Relaxed structures: In0.5Ga0.5P/In0.125Al0.875As0.8125P0.1875 on GaAs(001)

Each layer is strained to the substrate's lattice, and an alloy is one quasirandom cell.

A superlattice of the two layers (Al20As19Ga12In16P29), relaxed in r2SCAN:
96
Lattice="7.9917 0 0 0 7.9917 0 0 0 34.1055" pbc="T T T"
Ga 0.009 4.048 0.65
Ga 3.985 4.069 0.648
Ga 3.999 7.904 0.646
In 7.982 7.947 0.707
P 2 4.037 1.945
P 5.988 4.092 1.969
P 5.864 7.884 2.101
P 2.123 7.962 2.055
In 2.053 2.04 3.488
In 5.947 2.034 3.474
Ga 5.95 5.946 3.461
In 2.031 5.96 3.558
P 7.856 5.988 4.849
P 0 1.991 4.941
P 4.126 5.881 4.975
P 4.005 2.11 5.085
Ga 4.043 4.032 6.443
In 7.951 4.021 6.426
In 4.037 7.959 6.437
In 7.94 7.955 6.427
P 2.104 4.103 7.792
P 5.89 3.995 7.914
P 1.99 7.88 7.906
P 5.992 0.006 8.028
In 2.03 2.03 9.262
Ga 5.955 2.034 9.279
Ga 2.033 5.954 9.252
Ga 5.963 5.963 9.264
P 7.991 5.882 10.518
P 7.879 2.114 10.625
P 4.001 5.993 10.625
P 4.104 1.99 10.732
Ga 4.032 4.024 11.975
Ga 7.942 4.034 11.986
Ga 4.039 7.954 12.007
In 7.952 7.96 11.969
P 2.003 3.988 13.205
P 2.092 0.013 13.321
P 5.97 4.102 13.366
P 5.904 7.879 13.463
In 2.032 2.042 14.81
In 5.956 2.021 14.837
In 2.029 5.956 14.766
Ga 5.945 5.963 14.846
P 7.918 5.896 16.168
P 0.009 2.09 16.313
P 4.05 5.979 16.297
P 3.982 2.001 16.422
Al 0 4.041 17.628
Al 3.993 4.025 17.658
In 0.043 7.94 17.662
Al 3.949 7.955 17.659
As 5.997 4.116 19.039
As 1.994 4.03 19.079
As 5.889 7.881 19.096
P 2.102 7.964 19.15
Al 2.019 1.971 20.453
In 5.989 2.011 20.54
Al 2.055 6.024 20.529
Al 5.941 5.991 20.591
As 0.02 6.012 21.927
As 0.13 1.984 21.996
As 3.876 1.994 22.017
P 3.978 6 21.951
Al 0.028 4.013 23.349
Al 3.972 4.051 23.315
Al 3.941 7.94 23.361
Al 0.06 7.977 23.394
As 5.977 4.001 24.724
As 5.989 7.989 24.738
As 2.019 4.014 24.757
P 2.008 7.978 24.763
Al 2.019 1.964 26.112
Al 2.012 6.033 26.118
Al 5.973 2 26.155
Al 5.977 5.994 26.16
As 0.017 2.072 27.516
As 0.025 5.92 27.497
As 3.978 1.971 27.589
As 3.966 6.024 27.572
Al 0.041 4.013 28.995
Al 3.966 4.006 28.952
Al 3.935 7.983 29.05
In 0.063 7.976 29.067
As 5.977 4.108 30.317
As 2.031 3.994 30.45
As 5.887 7.892 30.472
P 2.113 0.003 30.574
Al 2.047 1.987 31.894
In 5.968 2.049 31.883
Al 2.08 6.005 31.888
Al 5.917 5.953 31.912
As 0.006 5.918 33.199
As 0.096 2.079 33.34
P 3.992 5.976 33.321
As 3.922 2 33.449
